Relaxed structures: amorphous La0.6Al0.4O1.29N0.14 on 4H-SiC

The learned potential PET-MAD made the insulator by melting and quenching. DFT then relaxed each cell, the stacks only partly.

A periodic stack with two interfaces, and hydrogen caps where the channel is cut (Al16C120H24La24N6O63Si120), relaxed in r2SCAN:
373
Lattice="9.2284 5.328 0 -9.2284 5.328 0 0 0 45.6559" pbc="T T T"
Si 1.53 2.651 0.044
Si 0.013 5.302 0
Si 3.136 5.33 0.033
Si 1.557 7.99 0.047
Si 4.576 2.668 0.075
Si 6.145 5.264 0.055
Si -0.017 10.644 0.094
C -4.624 4.438 0.549
C 3.056 1.768 0.65
C -1.564 4.448 0.573
C 1.56 4.435 0.618
C -3.083 7.123 0.621
C 0.013 7.08 0.606
C 3.101 7.109 0.615
C 6.16 7.076 0.593
C -0.002 1.775 0.653
C 4.613 4.421 0.707
C -1.535 9.736 0.655
C 1.54 9.764 0.657
Si 0 1.776 2.53
Si -7.684 4.439 2.525
Si -4.617 4.438 2.473
Si -1.548 4.443 2.489
Si 1.544 4.439 2.515
Si -6.158 7.099 2.527
Si -3.076 7.108 2.51
Si 0.001 7.097 2.508
Si 3.084 7.107 2.507
Si 6.153 7.101 2.497
Si -1.539 9.757 2.528
Si 4.614 4.436 2.551
C -1.538 0.888 3.142
C 1.538 0.888 3.142
C -6.152 3.552 3.142
C -3.076 3.552 3.142
C 0 3.552 3.142
C 3.076 3.552 3.142
C 6.152 3.552 3.142
C -4.614 6.216 3.142
C -1.538 6.216 3.142
C 1.538 6.216 3.142
C 4.614 6.216 3.142
C 0 8.88 3.142
Si -1.538 0.888 5.036
Si 1.538 0.888 5.036
Si -6.152 3.552 5.036
Si -3.076 3.552 5.036
Si 0 3.552 5.036
Si 3.076 3.552 5.036
Si 6.152 3.552 5.036
Si -4.614 6.216 5.036
Si -1.538 6.216 5.036
Si 1.538 6.216 5.036
Si 4.614 6.216 5.036
Si 0 8.88 5.036
C -3.076 1.776 5.666
C 0 1.776 5.666
C 3.076 1.776 5.666
C -7.69 4.44 5.666
C -4.614 4.44 5.666
C -1.538 4.44 5.666
C 1.538 4.44 5.666
C 4.614 4.44 5.666
C 7.69 4.44 5.666
C -3.076 7.104 5.666
C 0 7.104 5.666
C 3.076 7.104 5.666
Si -3.076 1.776 7.554
Si 0 1.776 7.554
Si 3.076 1.776 7.554
Si -7.69 4.44 7.554
Si -4.614 4.44 7.554
Si -1.538 4.44 7.554
Si 1.538 4.44 7.554
Si 4.614 4.44 7.554
Si 7.69 4.44 7.554
Si -3.076 7.104 7.554
Si 0 7.104 7.554
Si 3.076 7.104 7.554
C 0 0 8.178
C -4.614 2.664 8.178
C -1.538 2.664 8.178
C 1.538 2.664 8.178
C 4.614 2.664 8.178
C -6.152 5.328 8.178
C -3.076 5.328 8.178
C 0 5.328 8.178
C 3.076 5.328 8.178
C 6.152 5.328 8.178
C -1.538 7.992 8.178
C 1.538 7.992 8.178
Si 0 0 10.071
Si -4.614 2.664 10.071
Si -1.538 2.664 10.071
Si 1.538 2.664 10.071
Si 4.614 2.664 10.071
Si -6.152 5.328 10.071
Si -3.076 5.328 10.071
Si 0 5.328 10.071
Si 3.076 5.328 10.071
Si 6.152 5.328 10.071
Si -1.538 7.992 10.071
Si 1.538 7.992 10.071
C -3.076 1.776 10.702
C 0 1.776 10.702
C 3.076 1.776 10.702
C -7.69 4.44 10.702
C -4.614 4.44 10.702
C -1.538 4.44 10.702
C 1.538 4.44 10.702
C 4.614 4.44 10.702
C 7.69 4.44 10.702
C -3.076 7.104 10.702
C 0 7.104 10.702
C 3.076 7.104 10.702
H -3.076 1.776 11.772
H 0 1.776 11.772
H 3.076 1.776 11.772
H -7.69 4.44 11.772
H -4.614 4.44 11.772
H -1.538 4.44 11.772
H 1.538 4.44 11.772
H 4.614 4.44 11.772
H 7.69 4.44 11.772
H -3.076 7.104 11.772
H 0 7.104 11.772
H 3.076 7.104 11.772
H -3.076 1.776 15.632
H 0 1.776 15.632
H 3.076 1.776 15.632
H -7.69 4.44 15.632
H -4.614 4.44 15.632
H -1.538 4.44 15.632
H 1.538 4.44 15.632
H 4.614 4.44 15.632
H 7.69 4.44 15.632
H -3.076 7.104 15.632
H 0 7.104 15.632
H 3.076 7.104 15.632
C -3.076 1.776 16.702
C 0 1.776 16.702
C 3.076 1.776 16.702
C -7.69 4.44 16.702
C -4.614 4.44 16.702
C -1.538 4.44 16.702
C 1.538 4.44 16.702
C 4.614 4.44 16.702
C 7.69 4.44 16.702
C -3.076 7.104 16.702
C 0 7.104 16.702
C 3.076 7.104 16.702
Si 0 0 17.333
Si -4.614 2.664 17.333
Si -1.538 2.664 17.333
Si 1.538 2.664 17.333
Si 4.614 2.664 17.333
Si -6.152 5.328 17.333
Si -3.076 5.328 17.333
Si 0 5.328 17.333
Si 3.076 5.328 17.333
Si 6.152 5.328 17.333
Si -1.538 7.992 17.333
Si 1.538 7.992 17.333
C 0 0 19.227
C -4.614 2.664 19.227
C -1.538 2.664 19.227
C 1.538 2.664 19.227
C 4.614 2.664 19.227
C -6.152 5.328 19.227
C -3.076 5.328 19.227
C 0 5.328 19.227
C 3.076 5.328 19.227
C 6.152 5.328 19.227
C -1.538 7.992 19.227
C 1.538 7.992 19.227
Si -3.076 1.776 19.85
Si 0 1.776 19.85
Si 3.076 1.776 19.85
Si -7.69 4.44 19.85
Si -4.614 4.44 19.85
Si -1.538 4.44 19.85
Si 1.538 4.44 19.85
Si 4.614 4.44 19.85
Si 7.69 4.44 19.85
Si -3.076 7.104 19.85
Si 0 7.104 19.85
Si 3.076 7.104 19.85
C -3.076 1.776 21.738
C 0 1.776 21.738
C 3.076 1.776 21.738
C -7.69 4.44 21.738
C -4.614 4.44 21.738
C -1.538 4.44 21.738
C 1.538 4.44 21.738
C 4.614 4.44 21.738
C 7.69 4.44 21.738
C -3.076 7.104 21.738
C 0 7.104 21.738
C 3.076 7.104 21.738
Si -1.538 0.888 22.369
Si 1.538 0.888 22.369
Si -6.152 3.552 22.369
Si -3.076 3.552 22.369
Si 0 3.552 22.369
Si 3.076 3.552 22.369
Si 6.152 3.552 22.369
Si -4.614 6.216 22.369
Si -1.538 6.216 22.369
Si 1.538 6.216 22.369
Si 4.614 6.216 22.369
Si 0 8.88 22.369
C -1.538 0.888 24.262
C 1.538 0.888 24.262
C -6.152 3.552 24.262
C -3.076 3.552 24.262
C 0 3.552 24.262
C 3.076 3.552 24.262
C 6.152 3.552 24.262
C -4.614 6.216 24.262
C -1.538 6.216 24.262
C 1.538 6.216 24.262
C 4.614 6.216 24.262
C 0 8.88 24.262
Si 3.063 1.775 24.832
Si -0.005 1.777 24.888
Si -7.692 4.442 24.905
Si -4.615 4.43 24.906
Si -1.542 4.442 24.924
Si 1.525 4.446 24.884
Si 7.694 4.446 24.936
Si 4.62 4.452 24.85
Si -3.065 7.096 24.866
Si 0.009 7.109 24.934
Si 3.07 7.101 24.864
Si 6.166 7.091 24.902
C 3.057 1.799 26.729
C 3.082 7.084 26.714
C -0.003 1.788 26.753
C -4.631 4.425 26.801
C -7.686 4.471 26.784
C -1.551 4.463 26.821
C 1.514 4.454 26.755
C 4.619 4.457 26.765
C -3.07 7.093 26.816
C 0.027 7.12 26.845
C 6.178 7.068 26.774
C -1.533 9.769 26.85
Si 4.605 2.673 26.979
Si 3.036 5.319 27.328
Si 4.633 7.936 27.302
Si 0.012 0.025 27.436
Si -1.553 2.674 27.399
Si 1.519 2.701 27.356
Si -6.159 5.371 27.426
Si 1.615 8.026 27.418
Si -3.108 5.297 27.493
Si 0 5.337 27.508
Si -1.514 7.998 27.479
Si 6.169 5.302 27.593
O 4.647 7.707 28.926
O -1.45 2.632 29.035
O 1.447 2.7 28.986
O 3.089 5.296 28.97
O -6.108 5.63 29.008
O 1.89 8.152 29.014
O 0.038 0.201 29.085
O -3.213 5.324 29.114
O 0.053 5.298 29.125
O -1.597 7.939 29.098
N 5.937 5.192 29.284
Al 0.03 1.89 29.662
Al 4.452 6.137 29.721
La -5.247 4.037 30.371
La -3.845 8.111 30.367
La 0.222 8.411 30.546
La 1.811 4.474 30.89
La -1.642 4.851 30.917
O -0.042 2.401 31.323
O 4.043 6.434 31.392
O 3.395 2.958 31.475
O -3.423 3.711 31.741
La 6.802 6.181 31.791
O -2.904 6.603 31.813
N 0.328 6.6 32.024
O -0.567 10.002 32.086
O 5.957 3.999 32.271
O -6.525 4.104 32.353
La 1.269 0.837 32.81
O 1.96 4.689 33.301
La 3.085 7.364 33.447
La -1.605 8.035 33.4
La -4.278 5.364 33.513
Al 0.49 5.636 33.583
La 4.048 3.623 33.807
O -1.128 5.04 33.959
O 6.416 6.485 33.993
O -6.128 6.807 34.113
O -3.33 7.218 34.637
N 0.28 0.828 34.831
N -4.499 3.411 34.831
O 1.069 6.728 34.931
Al 7.737 5.935 35.072
O 4.189 5.816 35.377
O -1.748 9.52 35.456
Al 5.356 7.143 35.574
La -1.709 4.205 35.978
O -2.221 1.716 36.342
La 1.893 1.768 36.326
O 3.802 3.347 36.303
Al -5.02 4.022 36.515
Al 0.823 5.897 36.509
O 0.511 4.078 36.558
O -6.576 4.767 36.705
La 0.378 9.281 36.751
Al 3.765 5.009 36.927
La -3.096 7.902 36.855
O -3.696 5.12 37.08
N -0.694 6.576 37.284
O 4.593 7.78 37.302
O 2.276 5.78 37.523
O 0.171 0.71 37.856
O 4.833 4.909 38.342
O -1.656 9.18 38.388
La 7.065 6.066 38.594
Al -3.531 5.155 38.858
O 1.193 8.717 38.906
O 2.26 2.569 38.962
La 0.72 4.151 39.064
O -3.375 6.903 39.106
La 3.139 7.581 39.182
O -1.934 4.338 39.31
La -0.834 7.324 39.486
O -4.936 4.478 39.673
La -7.86 5.631 39.863
La 4.305 3.109 40.087
O 1.28 6.08 40.223
O -0.891 0.784 40.503
Al -1.817 4.143 41.09
O -6.056 6.593 41.461
O -3.035 3.027 41.62
O -0.155 3.733 41.564
O -2.106 5.823 41.609
O 3.503 7.685 41.614
O 5.265 5.565 41.808
O 0.838 9.541 41.774
O 3.182 3.757 42.096
La -4.821 4.698 42.09
O -3.259 8.337 42.05
La 7.695 4.884 42.28
Al 5.068 7.212 42.339
La 1.831 6.178 42.426
Al -2.534 6.935 42.914
Al 2.935 2.092 43.025
Al 4.675 4.31 43.051
Al -0.04 3.483 43.279
Al 1.411 9.761 43.387
O -4.464 2.634 43.94
N -6.392 5.521 43.879
O -1.361 2.635 44.017
O 1.449 2.687 43.98
O 0.112 5.126 44
O -3.232 5.635 43.961
O -1.484 7.866 43.988
O 4.351 2.732 44.083
O 6.06 5.02 44.108
O 3.371 5.346 44.069
O 1.576 8.103 44.056
O -0.012 10.552 44.114
Si -4.582 2.649 45.568
Si -1.539 2.643 45.642
Si -6.182 5.35 45.584
Si -3.115 5.374 45.592
Si -1.521 7.97 45.631

A periodic stack with two interfaces, and hydrogen caps where the channel is cut (Al16C120H24La24N6O63Si120), relaxed in r2SCAN:
373
Lattice="9.2284 5.328 0 -9.2284 5.328 0 0 0 46.5746" pbc="T T T"
Si -6.148 5.33 0.017
Si -3.057 5.327 0.05
Si 6.144 5.318 0.042
Si -1.54 7.987 0.011
Si 1.547 7.991 0.02
Si 3.08 5.323 0.062
Si 4.602 7.97 0.087
C -0.008 1.781 0.588
C -7.695 4.447 0.593
C -4.612 4.429 0.646
C -1.528 4.447 0.624
C 1.528 4.44 0.597
C 4.609 4.429 0.647
C -6.145 7.106 0.587
C -3.075 7.101 0.632
C 0.003 7.105 0.589
C 6.143 7.097 0.622
C -1.531 9.769 0.622
C 3.071 7.104 0.674
Si -0.001 1.776 2.485
Si 3.078 1.778 2.496
Si -7.695 4.444 2.501
Si -4.614 4.437 2.532
Si -1.53 4.441 2.505
Si 1.531 4.437 2.495
Si 4.613 4.433 2.522
Si -3.075 7.104 2.515
Si -0.001 7.101 2.498
Si 3.075 7.104 2.544
Si 6.152 7.101 2.518
Si -1.533 9.769 2.507
C -1.538 0.888 3.142
C 1.538 0.888 3.142
C -6.152 3.552 3.142
C -3.076 3.552 3.142
C 0 3.552 3.142
C 3.076 3.552 3.142
C 6.152 3.552 3.142
C -4.614 6.216 3.142
C -1.538 6.216 3.142
C 1.538 6.216 3.142
C 4.614 6.216 3.142
C 0 8.88 3.142
Si -1.538 0.888 5.036
Si 1.538 0.888 5.036
Si -6.152 3.552 5.036
Si -3.076 3.552 5.036
Si 0 3.552 5.036
Si 3.076 3.552 5.036
Si 6.152 3.552 5.036
Si -4.614 6.216 5.036
Si -1.538 6.216 5.036
Si 1.538 6.216 5.036
Si 4.614 6.216 5.036
Si 0 8.88 5.036
C -3.076 1.776 5.666
C 0 1.776 5.666
C 3.076 1.776 5.666
C -7.69 4.44 5.666
C -4.614 4.44 5.666
C -1.538 4.44 5.666
C 1.538 4.44 5.666
C 4.614 4.44 5.666
C 7.69 4.44 5.666
C -3.076 7.104 5.666
C 0 7.104 5.666
C 3.076 7.104 5.666
Si -3.076 1.776 7.554
Si 0 1.776 7.554
Si 3.076 1.776 7.554
Si -7.69 4.44 7.554
Si -4.614 4.44 7.554
Si -1.538 4.44 7.554
Si 1.538 4.44 7.554
Si 4.614 4.44 7.554
Si 7.69 4.44 7.554
Si -3.076 7.104 7.554
Si 0 7.104 7.554
Si 3.076 7.104 7.554
C 0 0 8.178
C -4.614 2.664 8.178
C -1.538 2.664 8.178
C 1.538 2.664 8.178
C 4.614 2.664 8.178
C -6.152 5.328 8.178
C -3.076 5.328 8.178
C 0 5.328 8.178
C 3.076 5.328 8.178
C 6.152 5.328 8.178
C -1.538 7.992 8.178
C 1.538 7.992 8.178
Si 0 0 10.071
Si -4.614 2.664 10.071
Si -1.538 2.664 10.071
Si 1.538 2.664 10.071
Si 4.614 2.664 10.071
Si -6.152 5.328 10.071
Si -3.076 5.328 10.071
Si 0 5.328 10.071
Si 3.076 5.328 10.071
Si 6.152 5.328 10.071
Si -1.538 7.992 10.071
Si 1.538 7.992 10.071
C -3.076 1.776 10.702
C 0 1.776 10.702
C 3.076 1.776 10.702
C -7.69 4.44 10.702
C -4.614 4.44 10.702
C -1.538 4.44 10.702
C 1.538 4.44 10.702
C 4.614 4.44 10.702
C 7.69 4.44 10.702
C -3.076 7.104 10.702
C 0 7.104 10.702
C 3.076 7.104 10.702
H -3.076 1.776 11.772
H 0 1.776 11.772
H 3.076 1.776 11.772
H -7.69 4.44 11.772
H -4.614 4.44 11.772
H -1.538 4.44 11.772
H 1.538 4.44 11.772
H 4.614 4.44 11.772
H 7.69 4.44 11.772
H -3.076 7.104 11.772
H 0 7.104 11.772
H 3.076 7.104 11.772
H -3.076 1.776 15.632
H 0 1.776 15.632
H 3.076 1.776 15.632
H -7.69 4.44 15.632
H -4.614 4.44 15.632
H -1.538 4.44 15.632
H 1.538 4.44 15.632
H 4.614 4.44 15.632
H 7.69 4.44 15.632
H -3.076 7.104 15.632
H 0 7.104 15.632
H 3.076 7.104 15.632
C -3.076 1.776 16.702
C 0 1.776 16.702
C 3.076 1.776 16.702
C -7.69 4.44 16.702
C -4.614 4.44 16.702
C -1.538 4.44 16.702
C 1.538 4.44 16.702
C 4.614 4.44 16.702
C 7.69 4.44 16.702
C -3.076 7.104 16.702
C 0 7.104 16.702
C 3.076 7.104 16.702
Si 0 0 17.333
Si -4.614 2.664 17.333
Si -1.538 2.664 17.333
Si 1.538 2.664 17.333
Si 4.614 2.664 17.333
Si -6.152 5.328 17.333
Si -3.076 5.328 17.333
Si 0 5.328 17.333
Si 3.076 5.328 17.333
Si 6.152 5.328 17.333
Si -1.538 7.992 17.333
Si 1.538 7.992 17.333
C 0 0 19.227
C -4.614 2.664 19.227
C -1.538 2.664 19.227
C 1.538 2.664 19.227
C 4.614 2.664 19.227
C -6.152 5.328 19.227
C -3.076 5.328 19.227
C 0 5.328 19.227
C 3.076 5.328 19.227
C 6.152 5.328 19.227
C -1.538 7.992 19.227
C 1.538 7.992 19.227
Si -3.076 1.776 19.85
Si 0 1.776 19.85
Si 3.076 1.776 19.85
Si -7.69 4.44 19.85
Si -4.614 4.44 19.85
Si -1.538 4.44 19.85
Si 1.538 4.44 19.85
Si 4.614 4.44 19.85
Si 7.69 4.44 19.85
Si -3.076 7.104 19.85
Si 0 7.104 19.85
Si 3.076 7.104 19.85
C -3.076 1.776 21.738
C 0 1.776 21.738
C 3.076 1.776 21.738
C -7.69 4.44 21.738
C -4.614 4.44 21.738
C -1.538 4.44 21.738
C 1.538 4.44 21.738
C 4.614 4.44 21.738
C 7.69 4.44 21.738
C -3.076 7.104 21.738
C 0 7.104 21.738
C 3.076 7.104 21.738
Si -1.538 0.888 22.369
Si 1.538 0.888 22.369
Si -6.152 3.552 22.369
Si -3.076 3.552 22.369
Si 0 3.552 22.369
Si 3.076 3.552 22.369
Si 6.152 3.552 22.369
Si -4.614 6.216 22.369
Si -1.538 6.216 22.369
Si 1.538 6.216 22.369
Si 4.614 6.216 22.369
Si 0 8.88 22.369
C -1.538 0.888 24.262
C 1.538 0.888 24.262
C -6.152 3.552 24.262
C -3.076 3.552 24.262
C 0 3.552 24.262
C 3.076 3.552 24.262
C 6.152 3.552 24.262
C -4.614 6.216 24.262
C -1.538 6.216 24.262
C 1.538 6.216 24.262
C 4.614 6.216 24.262
C 0 8.88 24.262
Si -7.675 4.436 24.846
Si -0.002 7.102 24.849
Si -0.002 1.788 24.864
Si -4.602 4.445 24.919
Si -1.552 4.43 24.897
Si 1.55 4.43 24.882
Si 4.609 4.44 24.933
Si 7.678 4.44 24.859
Si -6.139 7.11 24.926
Si -3.08 7.098 24.924
Si 3.077 7.095 24.901
Si 6.143 7.106 24.932
C 1.546 4.413 26.742
C -0.004 7.114 26.697
C 0.001 1.784 26.791
C -7.664 4.433 26.775
C -4.593 4.449 26.802
C -1.547 4.418 26.761
C 4.61 4.433 26.836
C 7.678 4.448 26.818
C -6.133 7.108 26.831
C -3.075 7.109 26.837
C 3.065 7.097 26.784
C 6.134 7.102 26.823
Si -9.209 5.332 27.009
Si 0.001 5.306 27.234
Si 1.531 7.967 27.34
Si 1.554 2.662 27.443
Si -1.524 7.978 27.375
Si 4.588 8.002 27.446
Si -1.564 2.665 27.533
Si 4.625 2.67 27.539
Si -6.108 5.333 27.454
Si -3.04 5.319 27.491
Si 3.047 5.315 27.459
Si 6.109 5.35 27.502
O 0.042 5.47 28.837
O -1.353 7.976 29.032
O 1.357 7.978 28.991
O 1.498 2.638 29.07
O -6.159 5.268 29.061
O -2.94 5.33 29.126
O 2.969 5.28 29.066
O 6.161 5.268 29.135
O 4.472 8.048 29.064
N -1.5 2.616 29.208
O -4.57 7.976 29.202
Al 0.04 7.01 29.643
La 8.258 5.797 30.393
La -3.247 3.362 30.636
La 2.867 1.682 30.745
La 0.2 4.017 30.674
La 4.352 5.033 30.832
La -2.815 7.09 30.848
La 2.597 8.944 30.823
O -8.035 5.472 31.043
N -0.25 6.464 31.287
O -4.369 5.531 31.578
O 3.923 7.091 31.597
O -1.115 2.377 31.819
O 2.122 3.637 31.907
N 6.879 5.294 32.368
O 4.994 3.184 32.626
Al -2.009 1.574 33.105
Al -0.427 6.513 33.098
O -6.309 4.046 33.188
O -1.761 7.629 33.2
O -3.28 2.948 33.283
Al -2.62 9.124 33.354
O -0.929 4.823 33.562
La -4.762 5.428 33.911
La 3.447 7.216 33.903
O 0.999 6.682 34.136
La 1.374 3.971 34.24
Al -2.052 3.722 34.337
Al 4.334 3.473 34.351
O -1.304 2.127 34.674
N 3.368 4.976 34.739
N -5.753 7.281 34.921
O 5.973 3.872 35.012
O -2.941 4.47 35.63
O 3.224 7.811 36.275
La 0.752 7.687 36.386
O 1.28 3.101 36.528
Al 2.734 2.075 36.603
O -1.252 6.571 36.706
O -0.102 9.906 36.714
La -1.564 1.145 36.959
Al -2.051 5.059 37.053
La 3.913 5.566 37.137
La -3.065 8.045 37.226
O -6.83 5.891 37.491
O 3.799 3.104 37.613
O 1.546 5.795 37.705
O -0.952 3.894 37.775
Al 0.83 4.183 37.856
La -5.281 3.985 37.994
O 6.376 4.873 37.961
Al -8.305 5.081 38.084
O -3.409 5.516 38.08
O 5.491 7.425 38.182
O 1.498 8.841 38.731
O -0.251 0.79 38.924
O 1.241 3.751 39.513
O 3.898 5.538 39.707
N -3.183 7.863 39.716
Al -3.331 6.039 39.814
Al 5.075 6.869 39.827
La 3.597 2.987 40.03
La -0.889 2.966 40.179
La 7.335 4.422 40.258
O -5.041 5.636 40.307
La 1.859 6.861 40.328
O 3.981 8.203 40.274
O -2.212 4.941 40.605
O 6.474 6.616 40.842
Al -5.347 4.255 41.387
O 0.02 6.777 41.873
O -0.21 0.199 42.078
O 2.617 2.779 42.108
O -6.889 4.14 42.229
O -0.528 3.422 42.403
O 2.784 6.517 42.579
O -4.143 4.338 42.674
O -2.42 9.257 42.652
La -1.747 5.315 42.875
La -7.444 6.291 43.155
La 0.123 8.68 43.187
La -1.911 1.205 43.256
La 1.604 4.456 43.308
Al 6.171 3.579 44.219
Al 3.069 7.063 44.185
Al -4.574 4.411 44.326
O -1.695 2.699 44.936
O 1.59 2.664 44.898
O 4.784 2.764 44.901
O -6 5.251 44.934
O -0.046 5.355 44.854
O 1.692 7.919 44.939
O -1.637 8.034 44.926
O 4.442 8.031 44.925
O 0.001 10.652 44.858
O -3.182 5.24 44.984
O 6.141 5.21 44.968
O 3.111 5.496 45.004
Si -0.009 0.013 46.499
Si -1.552 2.681 46.534
Si 1.533 2.664 46.524
Si -0.012 5.328 46.484
Si -4.602 7.994 46.532
